Relaxed surfaces of TlTe3La4 (Pm-3m)

Miller indices refer to the conventional cell with roughly a = 6.5 Å. A slab's termination, or an adsorbate's site, needn't be the most stable one. Unless it was free, the lattice is the bulk crystal's, which may come from another functional.

A (100) slab (8 La, 6 Te and 2 Tl atoms), relaxed in r2SCAN+rVV10 with the first 8 atoms held:
16
Lattice="6.4797 0 0 0 6.4797 0 0 0 25.3596" pbc="T T F"
Tl 0 0 11.06
La 3.24 0 11.06
La 0 3.24 11.06
Te 3.24 3.24 11.06
La 0 0 14.3
Te 3.24 0 14.3
Te 0 3.24 14.3
La 3.24 3.24 14.3
Te 3.24 0 7.636
Te 0 3.24 7.636
La 0 0 7.987
La 3.24 3.24 7.99
La 3.24 0 17.445
La 0 3.24 17.445
Tl 0 0 17.517
Te 3.24 3.24 17.673
